Relaxed point defects in MgZnSeS (P3m1)

Each is one defect in a periodic cell, named by the atoms that it adds and removes. Nearby atoms may have rearranged, and its site needn't be the most stable one. Unless it was free, the lattice is the bulk crystal's, which may come from another functional.

Mo in place of one Zn atom (Mg12MoS12Se12Zn11, charge +4), loosely relaxed in r2SCAN:
48
Lattice="8.0343 0 -6.5249 -4.0172 6.9579 -6.5249 4.0172 6.9579 6.5249" pbc="T T T"
Se 4.017 7.084 -9.166
Se 5.942 10.381 -9.198
Se 6.036 3.454 -9.091
Se -0.037 6.941 -9.103
Mg 5.899 3.538 -6.546
Mg 0.009 6.919 -6.525
Mg 3.999 6.957 -6.316
Mg 2.011 10.446 -6.332
Mg 6.033 10.434 -6.336
S 3.997 2.31 -5.771
S -1.999 5.786 -5.759
S 2.001 5.769 -5.784
S 6.05 5.811 -5.786
S 0.001 9.239 -5.784
S 4.018 9.282 -5.756
S 8.048 9.286 -5.79
S 5.992 12.782 -5.8
S 8.026 2.322 -5.654
Zn 3.771 2.171 -3.519
Zn -1.76 5.656 -3.508
Zn 2.036 5.759 -3.467
Zn 6.034 6.07 -3.513
Zn 0.233 9.129 -3.507
Zn 8.044 9.319 -3.474
Zn 5.78 12.647 -3.528
Mo 8.033 2.33 -3.396
Zn 4.015 9.287 -3.406
Se 6.134 3.418 -2.644
Se 1.998 3.475 -2.563
Se 0.036 6.936 -2.572
Se 3.999 6.951 -2.607
Se 8.034 7.001 -2.585
Se 2.004 10.464 -2.6
Se 6.047 10.451 -2.605
Mg 2.124 3.549 -0.017
Mg 0.022 6.982 0.007
Mg 4.013 6.985 -0.014
Mg 7.99 6.966 -0.012
Mg 2.026 10.422 -0.004
Mg 5.996 10.42 -0.009
Mg 0.009 13.782 -0.016
S 6.002 5.811 0.727
S 2.013 5.811 0.761
S 4.012 9.274 0.766
Zn 5.991 5.792 3.041
Zn 2.006 6.086 3.016
Zn 4.018 9.256 3.07
Se 4.034 6.956 3.961

Mo in place of one Zn atom (Mg12MoS12Se12Zn11, charge +2, atomic moments summing to 1.7 μB), loosely relaxed in r2SCAN:
48
Lattice="8.0343 0 -6.5249 -4.0172 6.9579 -6.5249 4.0172 6.9579 6.5249" pbc="T T T"
Se 6.031 3.471 -9.099
Se -0.031 6.946 -9.114
Se 4.017 6.942 -9.13
Se 6.062 10.457 -9.13
Mg 5.955 3.507 -6.534
Mg 0.005 6.931 -6.527
Mg 4.004 6.956 -6.434
Mg 2.008 10.443 -6.443
Mg 6.027 10.434 -6.436
S 4 2.311 -5.775
S -2.005 5.788 -5.768
S 2.007 5.778 -5.781
S 6.037 5.806 -5.795
S 0 9.256 -5.792
S 4.013 9.278 -5.766
S 8.04 9.285 -5.781
S 6.004 12.769 -5.788
S 8.035 2.322 -5.701
Zn 3.9 2.246 -3.474
Zn -1.88 5.734 -3.466
Zn 2.036 5.77 -3.453
Zn 6.035 5.934 -3.486
Zn 0.113 9.206 -3.481
Zn 8.035 9.314 -3.454
Zn 5.896 12.702 -3.479
Mo 8.049 2.325 -3.359
Zn 4.013 9.28 -3.414
Se 1.998 3.467 -2.578
Se 6.013 3.489 -2.614
Se 0.036 6.944 -2.594
Se 4.014 6.951 -2.6
Se 8.033 6.994 -2.6
Se 2.005 10.449 -2.597
Se 6.028 10.446 -2.598
Mg 2.07 3.52 -0.014
Mg 0.011 6.976 -0.007
Mg 4.014 6.97 -0.009
Mg 8.007 6.96 -0.016
Mg 2.017 10.427 -0.004
Mg 6.006 10.425 -0.007
Mg 0.004 13.843 -0.008
S 6.012 5.804 0.738
S 2.007 5.807 0.75
S 4.01 9.272 0.758
Zn 6.001 5.79 3.063
Zn 2.007 5.94 3.052
Zn 4.009 9.268 3.077
Se 4.025 6.962 3.951

Mo in place of one Zn atom (Mg12MoS12Se12Zn11), loosely relaxed in r2SCAN:
48
Lattice="8.0343 0 -6.5249 -4.0172 6.9579 -6.5249 4.0172 6.9579 6.5249" pbc="T T T"
Se 6.04 3.469 -9.122
Se 4.017 6.915 -9.116
Se 0.006 6.953 -9.112
Se 6.085 10.449 -9.11
Mg 6.015 3.475 -6.536
Mg 0.002 6.943 -6.523
Mg 4.018 6.941 -6.513
Mg 2.015 10.427 -6.519
Mg 6.038 10.424 -6.51
S 8.049 2.306 -5.868
S 4.019 2.303 -5.773
S -2.002 5.78 -5.77
S 2.012 5.78 -5.773
S 6.031 5.789 -5.774
S 0.015 9.261 -5.769
S 4.025 9.264 -5.774
S 8.048 9.262 -5.779
S 6.027 12.744 -5.774
Mo 8.06 2.317 -3.463
Zn 4.004 2.307 -3.43
Zn -1.988 5.782 -3.427
Zn 2.023 5.788 -3.432
Zn 6.024 5.82 -3.428
Zn 0.054 9.276 -3.423
Zn 4.041 9.272 -3.431
Zn 8.062 9.266 -3.439
Zn 6.007 12.729 -3.43
Se 2.017 3.477 -2.593
Se 6.009 3.493 -2.598
Se 8.053 6.95 -2.606
Se 0.019 6.951 -2.6
Se 4.019 6.961 -2.589
Se 2.048 10.44 -2.591
Se 6.049 10.419 -2.596
Mg 2.043 3.48 -0.009
Mg 0.008 6.941 -0.011
Mg 4.027 6.948 0
Mg 8.045 6.949 -0.02
Mg 2.024 10.422 -0.001
Mg 6.032 10.421 -0.004
Mg 0.009 13.879 -0.018
S 6.04 5.79 0.744
S 2.019 5.792 0.751
S 4.027 9.263 0.757
Zn 2.046 5.807 3.094
Zn 6.058 5.792 3.08
Zn 4.036 9.271 3.098
Se 4.053 6.951 3.921

Mo in place of one Zn atom (Mg12MoS12Se12Zn11, charge -2, atomic moments summing to 3.2 μB), loosely relaxed in r2SCAN:
48
Lattice="8.0343 0 -6.5249 -4.0172 6.9579 -6.5249 4.0172 6.9579 6.5249" pbc="T T T"
Se 6.016 3.486 -9.06
Se 4.023 6.899 -9.063
Se 0.002 6.98 -9.096
Se 5.968 10.443 -9.127
Mg 5.985 10.415 -6.566
Mg 3.985 6.921 -6.511
Mg 7.996 6.926 -6.474
Mg -0.044 7.003 -6.527
Mg 7.997 13.892 -6.508
Mg 6.06 3.365 -6.387
Mg 1.923 3.504 -6.445
Mg 2.022 10.476 -6.337
S 8.228 2.313 -6.119
S 3.915 2.269 -5.973
S 7.994 9.274 -5.751
S 5.982 12.713 -5.759
S -2.03 5.793 -5.739
S 1.943 5.837 -5.747
S 5.985 5.755 -5.743
S 4.021 9.243 -5.709
S 0.002 9.29 -5.71
Zn 5.149 1.798 -3.99
Mo 7.627 2.422 -3.705
Zn -2.021 5.785 -3.373
Zn 1.944 5.758 -3.379
Zn 5.992 5.835 -3.401
Zn -0.064 9.318 -3.377
Zn 4.005 9.294 -3.375
Zn 8.035 9.321 -3.385
Zn 6.023 12.755 -3.375
Zn 0.03 2.392 -3.337
Se 2.111 3.45 -2.765
Se 8.055 6.976 -2.666
Se 3.954 7 -2.567
Se 1.985 10.488 -2.576
Se -0.029 6.989 -2.541
Se 6.003 10.433 -2.546
Se 5.877 3.746 -2.27
Mg 2.15 3.526 -0.243
Mg 8.007 6.914 -0.096
Mg 4.008 6.99 0.011
Mg 1.961 10.445 0.013
S 2.017 5.789 0.713
S 6.008 5.862 0.825
S 3.935 9.286 0.795
Zn 2.028 5.758 3.061
Zn 6.028 5.885 3.152
Se 3.984 6.965 3.938

Mo in place of one Zn atom (Mg12MoS12Se12Zn11, charge -4), loosely relaxed in r2SCAN:
48
Lattice="8.0343 0 -6.5249 -4.0172 6.9579 -6.5249 4.0172 6.9579 6.5249" pbc="T T T"
Zn 2.102 5.87 -9.84
Se 5.978 3.646 -9.303
Se -0.024 6.933 -9.2
Se 3.849 7.101 -8.798
Se 5.823 10.567 -8.795
Mg 5.749 3.662 -6.781
Mg 2.301 10.383 -6.768
Mg 0.131 6.933 -6.623
S 7.736 2.516 -6.286
Mg 3.997 7.021 -6.331
Mg -3.802 7.086 -6.298
Mg 6.136 10.444 -6.34
S -1.804 5.624 -6.009
S 0.309 9.261 -6.028
S 3.962 2.3 -5.787
S 2.044 5.723 -5.662
S 6.015 5.848 -5.718
S 8.082 9.148 -5.701
S 6.172 12.778 -5.655
S 4.133 9.307 -5.576
Mo 8.491 2.094 -4.061
Zn -2.241 6.887 -4.03
Zn -1.006 9.019 -3.98
Zn 4.102 2.364 -3.416
Zn 6.09 5.687 -3.383
Zn 8.101 9.274 -3.351
Zn 2.014 12.596 -3.369
Zn 1.976 5.759 -3.291
Zn 3.954 9.31 -3.254
Se 6.267 3.336 -2.824
Se 0.032 6.937 -2.556
Se 1.885 10.315 -2.59
Se 2.068 3.428 -2.509
Se 4.076 6.904 -2.514
Se 8.041 6.972 -2.52
Se 6.033 10.444 -2.508
Mg 0.046 6.848 -0.035
Mg 2.042 10.273 -0.047
Mg 4.077 6.829 0.076
Mg 8.151 6.908 0.073
Mg 5.957 10.389 0.068
Mg 2.038 3.255 0.242
S 6.13 5.701 0.747
S 2.056 5.715 0.835
S 4.034 9.142 0.834
Zn 2.048 5.749 3.201
Zn 3.958 9.28 3.274
Se 4.068 6.92 4.004

Mo in place of one Zn atom (Mg12MoS12Se12Zn11, charge -3, atomic moments summing to 2.4 μB), loosely relaxed in r2SCAN:
48
Lattice="8.0343 0 -6.5249 -4.0172 6.9579 -6.5249 4.0172 6.9579 6.5249" pbc="T T T"
Mo 4.509 9.09 -10.347
Se 6.025 3.623 -9.257
Se -0.032 6.938 -9.189
Se 3.874 6.886 -8.823
Se 6.044 10.643 -8.791
Mg 5.891 3.565 -6.738
Mg 2.218 10.411 -6.678
Mg 0.076 6.922 -6.628
Mg -3.918 6.97 -6.442
Mg 4.001 6.949 -6.343
Mg 6.108 10.446 -6.322
S 7.862 2.364 -6.185
S -1.903 5.688 -5.952
S 0.215 9.257 -6.026
S 4.002 2.327 -5.769
S 1.997 5.732 -5.681
S 6.038 5.793 -5.723
S 8.083 9.189 -5.71
S 4.101 9.267 -5.645
S 6.111 12.779 -5.643
Zn -0.929 9.023 -3.964
Zn -2.182 6.834 -3.905
Zn 4.089 2.362 -3.397
Zn 6.106 5.705 -3.381
Zn 8.128 9.297 -3.364
Zn 2.013 12.618 -3.394
Zn 1.975 5.757 -3.323
Zn 3.947 9.276 -3.306
Zn 6.043 12.735 -3.302
Se 6.217 3.373 -2.725
Se 4.07 6.89 -2.554
Se 0.047 6.977 -2.565
Se 1.917 10.342 -2.616
Se 2.06 3.445 -2.519
Se 8.052 6.989 -2.524
Se 6.02 10.381 -2.54
Mg 2.031 10.322 -0.074
Mg 0.015 6.895 -0.032
Mg 4.054 6.868 0.036
Mg 5.993 10.396 0.038
Mg 8.119 6.946 0.064
Mg 2.019 3.353 0.198
S 6.101 5.739 0.739
S 2.029 5.753 0.817
S 4.03 9.186 0.789
Zn 2.047 5.828 3.178
Zn 3.984 9.309 3.194
Se 4.078 6.962 3.938

Mo in place of one Zn atom (Mg12MoS12Se12Zn11, charge -1, atomic moments summing to 3.9 μB), loosely relaxed in r2SCAN:
48
Lattice="8.0343 0 -6.5249 -4.0172 6.9579 -6.5249 4.0172 6.9579 6.5249" pbc="T T T"
Se 6.024 3.461 -9.121
Se 4.034 6.863 -9.066
Se 0.035 6.962 -9.107
Se 6.098 10.461 -9.082
Mg 2.016 3.471 -6.51
Mg 6.059 3.457 -6.507
Mg 4.024 6.931 -6.522
Mg -0.007 6.96 -6.517
Mg 2.021 10.432 -6.455
Mg 6.044 10.415 -6.537
S 8.115 2.278 -6.194
S 4.028 2.309 -5.778
S -1.993 5.762 -5.767
S 2.001 5.795 -5.765
S 8.048 9.245 -5.764
S 4.037 9.256 -5.752
S 6.04 12.726 -5.765
S 6.028 5.78 -5.745
S 0.021 9.262 -5.728
Mo 7.87 2.379 -3.723
Zn 4.046 2.328 -3.435
Zn -2.022 5.772 -3.417
Zn 2.017 5.814 -3.424
Zn 6.025 5.809 -3.402
Zn 0.012 9.287 -3.38
Zn 4.047 9.276 -3.418
Zn 8.052 9.269 -3.421
Zn 6.071 12.747 -3.419
Se 2.022 3.492 -2.652
Se 0 6.943 -2.58
Se 8.066 6.944 -2.597
Se 4.011 6.982 -2.575
Se 2.051 10.438 -2.58
Se 6.042 10.417 -2.576
Se 5.862 3.587 -2.453
Mg 2.091 3.485 -0.068
Mg 0.003 6.921 0.006
Mg 8.071 6.95 -0.006
Mg 4.043 6.954 0.012
Mg 2.024 10.406 0.009
Mg 0.017 13.845 -0.048
S 2.034 5.786 0.732
S 6.059 5.808 0.771
S 4.03 9.264 0.777
Zn 2.046 5.756 3.078
Zn 6.077 5.797 3.109
Zn 4.021 9.27 3.14
Se 4.05 6.927 3.887

Mo in place of one Zn atom (Mg12MoS12Se12Zn11, charge +1, atomic moments summing to 2.5 μB), relaxed in r2SCAN:
48
Lattice="8.0343 0 -6.5249 -4.0172 6.9579 -6.5249 4.0172 6.9579 6.5249" pbc="T T T"
Se 6.069 3.421 -9.086
Se 4.112 6.799 -9.148
Se 0.025 6.978 -9.123
Se 6.019 10.437 -9.142
Mg 6.005 3.495 -6.499
Mg 0.017 6.94 -6.533
Mg 4.014 6.929 -6.518
Mg 6.023 10.432 -6.5
S 4.007 2.327 -5.77
S -1.979 5.765 -5.782
S 2.016 5.775 -5.778
S 6.039 5.818 -5.786
S -0.012 9.26 -5.783
S 3.989 9.271 -5.839
S 8.04 9.288 -5.788
S 6.014 12.757 -5.792
S 8.012 2.291 -5.655
Zn 3.963 2.321 -3.45
Zn -1.868 5.681 -3.465
Zn 5.998 5.974 -3.471
Zn 0.031 9.235 -3.457
Zn 3.985 9.308 -3.472
Zn 8.055 9.315 -3.452
Zn 5.99 12.728 -3.466
Zn 2.033 5.782 -3.44
Mo 7.937 2.272 -3.262
Se 1.995 3.472 -2.564
Se 5.93 3.653 -2.599
Se 0.029 6.946 -2.597
Se 3.982 7.017 -2.602
Se 8.033 7 -2.598
Se 6.014 10.435 -2.625
Se 1.99 10.46 -2.623
Mg 2.009 3.481 0.03
Mg 5.99 3.514 0.03
Mg 0.015 6.969 -0.01
Mg 4.011 6.959 -0.01
Mg 8.025 6.971 -0.012
Mg 2.023 10.415 -0.032
Mg 6.014 10.425 -0.027
Mg 0.02 13.867 0.023
S 2.006 5.795 0.762
S 6.023 5.823 0.755
S 4.02 9.266 0.752
Zn 6.036 5.828 3.087
Zn 1.993 5.859 3.089
Zn 4.04 9.238 3.078
Se 4.023 6.941 3.961

Mo in place of one Zn atom (Mg12MoS12Se12Zn11, charge +3, atomic moments summing to 0.9 μB), loosely relaxed in HSE06:
48
Lattice="8.0343 0 -6.5249 -4.0172 6.9579 -6.5249 4.0172 6.9579 6.5249" pbc="T T T"
Se 4.066 7.017 -9.168
Se 6.047 3.46 -9.092
Se -0.042 6.943 -9.098
Se 5.951 10.389 -9.121
Mg 5.928 3.524 -6.547
Mg 0.006 6.925 -6.52
Mg 3.992 6.965 -6.375
Mg 2.005 10.442 -6.397
Mg 6.022 10.432 -6.393
S 3.999 2.317 -5.79
S -2.003 5.792 -5.771
S 2.005 5.773 -5.786
S 6.044 5.817 -5.828
S -0.003 9.254 -5.803
S 4.004 9.285 -5.764
S 8.042 9.291 -5.787
S 6.002 12.775 -5.788
S 8.032 2.322 -5.645
Zn 3.829 2.198 -3.516
Zn -1.794 5.697 -3.483
Zn 2.033 5.76 -3.453
Zn 6.055 6.003 -3.529
Zn 0.142 9.192 -3.502
Zn 8.047 9.302 -3.457
Zn 5.806 12.641 -3.493
Mo 8.023 2.302 -3.374
Zn 3.98 9.287 -3.407
Se 6.102 3.492 -2.657
Se 4.019 6.948 -2.609
Se 0.048 6.962 -2.58
Se 8.044 6.987 -2.579
Se 6.035 10.428 -2.594
Se 1.981 10.453 -2.578
Se 2.025 3.478 -2.547
Mg 2.084 3.538 0.013
Mg 0.023 6.991 -0.014
Mg 4.013 6.981 -0.02
Mg 8.001 6.96 -0.003
Mg 2.023 10.428 0.013
Mg 5.998 10.429 -0.016
Mg 0.003 13.809 -0.021
S 6.004 5.802 0.722
S 2.008 5.816 0.752
S 4.018 9.276 0.759
Zn 2.009 5.992 3.041
Zn 5.999 5.769 3.054
Zn 4.048 9.285 3.078
Se 4.033 6.961 3.957

Mo in place of one Zn atom (Mg12MoS12Se12Zn11, charge +2, atomic moments summing to 1.8 μB), loosely relaxed in HSE06:
48
Lattice="8.0343 0 -6.5249 -4.0172 6.9579 -6.5249 4.0172 6.9579 6.5249" pbc="T T T"
Se 6.036 3.47 -9.095
Se -0.028 6.959 -9.108
Se 4.018 6.961 -9.137
Se 6.03 10.44 -9.123
Mg 5.961 3.507 -6.53
Mg 0.006 6.933 -6.528
Mg 2.008 10.443 -6.458
Mg 4.004 6.957 -6.44
Mg 6.023 10.435 -6.431
S 4 2.319 -5.784
S -2.007 5.793 -5.777
S 2.008 5.776 -5.788
S 6.04 5.808 -5.802
S 0 9.261 -5.801
S 4.007 9.278 -5.78
S 8.038 9.283 -5.786
S 6.008 12.771 -5.793
S 8.033 2.32 -5.676
Zn 3.91 2.266 -3.476
Zn -1.868 5.736 -3.468
Zn 6.061 5.923 -3.484
Zn 0.101 9.233 -3.484
Zn 5.891 12.698 -3.473
Mo 8.048 2.312 -3.36
Zn 2.024 5.764 -3.449
Zn 3.989 9.277 -3.419
Zn 8.04 9.293 -3.448
Se 2.011 3.474 -2.558
Se 6.041 3.476 -2.614
Se 4.021 6.94 -2.604
Se 0.035 6.964 -2.594
Se 8.038 6.986 -2.576
Se 6.022 10.435 -2.604
Se 1.998 10.45 -2.581
Mg 2.062 3.518 0.005
Mg 0.01 6.978 -0.022
Mg 4.011 6.97 -0.014
Mg 8.006 6.961 0.001
Mg 2.015 10.429 0.007
Mg 6.005 10.427 -0.023
Mg 0.002 13.849 -0.016
S 2.001 5.809 0.744
S 6.008 5.799 0.732
S 4.015 9.275 0.752
Zn 6.012 5.78 3.067
Zn 1.988 5.919 3.054
Zn 4.035 9.282 3.081
Se 4.02 6.957 3.945

Mo in place of one Zn atom (Mg12MoS12Se12Zn11, charge +1, atomic moments summing to 2.6 μB), relaxed in HSE06:
48
Lattice="8.0343 0 -6.5249 -4.0172 6.9579 -6.5249 4.0172 6.9579 6.5249" pbc="T T T"
Se 6.067 3.42 -9.077
Se 4.141 6.802 -9.145
Se 0.035 6.983 -9.121
Se 6.008 10.434 -9.141
Mg 6.001 3.491 -6.497
Mg 0.017 6.937 -6.537
Mg 4.009 6.926 -6.515
Mg 6.021 10.431 -6.494
S 3.981 9.271 -5.852
S 3.999 2.33 -5.775
S -1.98 5.768 -5.79
S 2.012 5.766 -5.786
S 6.041 5.817 -5.805
S -0.012 9.262 -5.797
S 8.036 9.282 -5.784
S 6.016 12.758 -5.8
S 8.003 2.285 -5.642
Zn -1.827 5.676 -3.466
Zn 6.016 5.969 -3.484
Zn 0.046 9.262 -3.467
Zn 3.967 9.312 -3.476
Zn 6.014 12.737 -3.466
Zn 3.943 2.335 -3.445
Zn 2.033 5.765 -3.44
Zn 8.051 9.296 -3.436
Mo 7.934 2.262 -3.26
Se 5.933 3.651 -2.603
Se 0.047 6.964 -2.599
Se 3.989 7.009 -2.607
Se 8.029 6.993 -2.574
Se 6.008 10.436 -2.632
Se 1.991 10.466 -2.602
Se 1.988 3.476 -2.536
Mg 5.987 3.516 0.02
Mg 0.015 6.972 -0.022
Mg 4.01 6.959 -0.015
Mg 8.019 6.969 0.008
Mg 2.019 10.413 -0.017
Mg 6.009 10.422 -0.047
Mg 0.019 13.868 0.012
Mg 1.998 3.478 0.051
S 4.021 9.267 0.745
S 2.001 5.797 0.751
S 6.016 5.818 0.757
Zn 6.043 5.821 3.101
Zn 1.975 5.864 3.082
Zn 4.049 9.255 3.079
Se 4.019 6.944 3.959

Mo in place of one Zn atom (Mg12MoS12Se12Zn11), relaxed in HSE06:
48
Lattice="8.0343 0 -6.5249 -4.0172 6.9579 -6.5249 4.0172 6.9579 6.5249" pbc="T T T"
Se 6.038 3.461 -9.119
Se 4.029 6.947 -9.103
Se 0.014 6.955 -9.112
Se 6.076 10.449 -9.109
Mg 6.022 3.47 -6.533
Mg 0.004 6.94 -6.523
Mg 4.022 6.937 -6.509
Mg 2.016 10.426 -6.537
Mg 6.042 10.423 -6.512
S 4.017 2.306 -5.782
S 8.043 2.3 -5.846
S -2.006 5.782 -5.773
S 2.013 5.773 -5.782
S 6.039 5.788 -5.782
S 0.019 9.262 -5.778
S 4.022 9.264 -5.787
S 8.047 9.253 -5.782
S 6.036 12.744 -5.778
Mo 8.062 2.324 -3.452
Zn 3.996 2.318 -3.433
Zn -2.008 5.779 -3.421
Zn 2.024 5.773 -3.434
Zn 6.044 5.823 -3.432
Zn 8.053 9.25 -3.434
Zn 0.055 9.289 -3.43
Zn 4.023 9.272 -3.435
Zn 6.043 12.755 -3.429
Se 2.018 3.477 -2.573
Se 6.018 3.489 -2.604
Se 8.052 6.948 -2.581
Se 0.015 6.951 -2.609
Se 4.024 6.956 -2.59
Se 2.042 10.438 -2.574
Se 6.041 10.426 -2.605
Mg 2.031 3.47 0.011
Mg 0.009 6.94 -0.029
Mg 4.028 6.944 0.001
Mg 8.046 6.945 0.002
Mg 2.022 10.421 0.014
Mg 6.032 10.42 -0.024
Mg 0.01 13.886 -0.028
S 2.014 5.789 0.743
S 6.039 5.782 0.744
S 4.033 9.264 0.746
Zn 2.027 5.808 3.091
Zn 6.052 5.781 3.092
Zn 4.049 9.287 3.092
Se 4.045 6.957 3.917

Mo in place of one Zn atom (Mg12MoS12Se12Zn11, charge -1, atomic moments summing to 3.9 μB), relaxed in HSE06:
48
Lattice="8.0343 0 -6.5249 -4.0172 6.9579 -6.5249 4.0172 6.9579 6.5249" pbc="T T T"
Se 6.02 3.466 -9.121
Se 4.042 6.917 -9.065
Se 0.038 6.966 -9.102
Se 6.071 10.44 -9.079
Mg 6.066 3.454 -6.507
Mg 4.027 6.928 -6.522
Mg -0.003 6.954 -6.516
Mg 2.022 10.426 -6.474
Mg 6.044 10.413 -6.536
S 8.111 2.268 -6.165
S 4.029 2.31 -5.792
S -1.998 5.764 -5.773
S 2.006 5.788 -5.773
S 6.035 5.779 -5.75
S 8.046 9.234 -5.773
S 4.035 9.253 -5.763
S 6.048 12.727 -5.761
S 0.023 9.259 -5.733
Mo 7.871 2.396 -3.712
Zn 4.026 2.33 -3.444
Zn -2.038 5.791 -3.414
Zn 2.029 5.796 -3.423
Zn 6.041 5.815 -3.401
Zn 8.052 9.244 -3.421
Zn 0.006 9.302 -3.381
Zn 4.023 9.282 -3.42
Zn 6.095 12.773 -3.411
Se 2.018 3.488 -2.629
Se 0.006 6.946 -2.589
Se 8.07 6.936 -2.574
Se 4.016 6.983 -2.571
Se 2.042 10.446 -2.566
Se 6.04 10.419 -2.59
Se 5.872 3.576 -2.471
Mg 0.016 13.843 -0.063
Mg 2.083 3.478 -0.047
Mg 0.007 6.915 -0.01
Mg 4.043 6.944 0.017
Mg 8.074 6.945 0.008
Mg 2.021 10.404 0.019
Mg 6.037 10.428 -0.008
S 2.03 5.781 0.745
S 6.064 5.798 0.768
S 4.036 9.263 0.755
Zn 2.038 5.742 3.104
Zn 6.073 5.799 3.116
Zn 4.026 9.291 3.123
Se 4.045 6.942 3.882

Mo in place of one Zn atom (Mg12MoS12Se12Zn11, charge -2, atomic moments summing to 3.3 μB), relaxed in HSE06:
48
Lattice="8.0343 0 -6.5249 -4.0172 6.9579 -6.5249 4.0172 6.9579 6.5249" pbc="T T T"
Se 6.032 3.491 -9.051
Se 0.021 6.996 -9.082
Se 4.021 6.96 -9.074
Se 5.916 10.424 -9.12
Mg 5.986 10.417 -6.565
Mg 3.994 6.912 -6.521
Mg 7.996 6.917 -6.493
Mg -0.044 7.006 -6.512
Mg 7.997 13.887 -6.524
Mg 6.068 3.353 -6.38
Mg 2.023 10.469 -6.325
S 8.232 2.297 -6.089
S 3.901 2.278 -6.003
S 1.948 5.83 -5.764
S 7.992 9.262 -5.76
S 5.985 12.721 -5.767
S 5.991 5.749 -5.734
S -2.035 5.788 -5.747
S 4.024 9.234 -5.725
S -0.004 9.293 -5.69
Zn 5.107 1.845 -3.985
Mo 7.611 2.461 -3.706
Zn 0.041 2.394 -3.357
Zn 1.979 5.725 -3.395
Zn -2.047 5.793 -3.373
Zn 6.004 5.837 -3.379
Zn 3.977 9.306 -3.386
Zn 8.059 9.324 -3.381
Zn 6.047 12.784 -3.381
Zn -0.094 9.316 -3.343
Se 2.146 3.417 -2.766
Se 8.062 6.981 -2.653
Se -0.017 6.965 -2.552
Se 3.958 7.008 -2.566
Se 6.002 10.438 -2.571
Se 1.966 10.489 -2.569
Se 5.881 3.735 -2.255
Mg 2.143 3.516 -0.235
Mg 8.008 6.915 -0.09
Mg 4.008 6.977 0.011
Mg 1.955 10.438 0.015
Mg 5.927 10.464 0.036
S 2.011 5.781 0.722
S 6.016 5.858 0.834
S 3.935 9.281 0.774
Zn 2.018 5.748 3.084
Zn 6.054 5.89 3.172
Se 3.987 6.969 3.932

Mo in place of one Zn atom (Mg12MoS12Se12Zn11, charge +4), loosely relaxed in HSE06:
48
Lattice="8.0343 0 -6.5249 -4.0172 6.9579 -6.5249 4.0172 6.9579 6.5249" pbc="T T T"
Se 4.012 7.118 -9.161
Se 5.914 10.376 -9.186
Se 6.037 3.445 -9.086
Se -0.045 6.938 -9.099
Mg 5.903 3.539 -6.552
Mg 0.003 6.928 -6.529
Mg 3.981 6.97 -6.308
Mg 2.013 10.45 -6.333
Mg 6.026 10.43 -6.312
S 3.992 2.309 -5.817
S -1.997 5.79 -5.76
S 1.991 5.768 -5.799
S 6.042 5.821 -5.842
S 0.007 9.244 -5.788
S 8.049 9.289 -5.794
S 5.994 12.78 -5.801
S 4.008 9.287 -5.743
S 8.031 2.326 -5.641
Zn 3.757 2.147 -3.573
Zn 6.032 6.108 -3.579
Zn -1.753 5.647 -3.498
Zn 2.031 5.734 -3.471
Zn 0.235 9.104 -3.505
Zn 8.042 9.3 -3.467
Zn 5.766 12.627 -3.518
Mo 8.042 2.332 -3.394
Zn 3.976 9.278 -3.386
Se 6.157 3.411 -2.658
Se 0.045 6.919 -2.559
Se 3.997 6.935 -2.606
Se 8.027 6.989 -2.577
Se 6.034 10.432 -2.607
Se 1.981 10.458 -2.568
Se 2.034 3.471 -2.539
Mg 2.133 3.558 0.008
Mg 0.033 6.988 0.004
Mg 4.015 6.988 -0.019
Mg 7.993 6.953 -0.016
Mg 2.03 10.425 0.018
Mg 5.987 10.427 -0.028
Mg 0.011 13.777 -0.01
S 6.001 5.811 0.72
S 2.019 5.82 0.764
S 4.02 9.275 0.768
Zn 5.991 5.765 3.044
Zn 2.029 6.133 3.027
Zn 4.056 9.296 3.084
Se 4.058 6.98 3.979

Mo in place of one Zn atom (Mg12MoS12Se12Zn11, charge -4), relaxed in HSE06:
48
Lattice="8.0343 0 -6.5249 -4.0172 6.9579 -6.5249 4.0172 6.9579 6.5249" pbc="T T T"
Zn 2.107 5.871 -9.869
Se 5.974 3.689 -9.292
Se -0.024 6.942 -9.206
Se 3.855 7.116 -8.822
Se 5.809 10.523 -8.807
Mg 5.744 3.672 -6.768
Mg 2.297 10.381 -6.787
Mg 0.123 6.935 -6.627
Mg 6.135 10.436 -6.35
S 7.721 2.515 -6.262
Mg 3.994 7.023 -6.345
Mg -3.796 7.096 -6.285
S -1.807 5.612 -6.024
S 0.306 9.266 -6.036
S 3.952 2.304 -5.788
S 2.042 5.725 -5.67
S 6.015 5.862 -5.714
S 8.087 9.151 -5.7
S 6.174 12.773 -5.682
S 4.128 9.309 -5.588
Mo 8.497 2.073 -4.062
Zn -2.22 6.842 -4.014
Zn -0.985 9.013 -3.978
Zn 4.09 2.374 -3.411
Zn 6.122 5.701 -3.374
Zn 2 12.612 -3.381
Zn 1.985 5.755 -3.293
Zn 3.959 9.292 -3.262
Zn 8.107 9.29 -3.341
Se 6.288 3.329 -2.844
Se 1.878 10.311 -2.611
Se 2.055 3.424 -2.485
Se 0.05 6.945 -2.539
Se 4.088 6.896 -2.514
Se 8.061 6.98 -2.5
Se 6.033 10.446 -2.515
Mg 2.042 10.264 -0.069
Mg 0.054 6.849 -0.026
Mg 4.071 6.833 0.079
Mg 8.147 6.911 0.088
Mg 5.947 10.389 0.057
Mg 2.019 3.254 0.265
S 6.125 5.695 0.736
S 4.025 9.144 0.834
S 2.06 5.714 0.855
Zn 2.049 5.715 3.235
Zn 3.934 9.3 3.281
Se 4.06 6.933 4.022
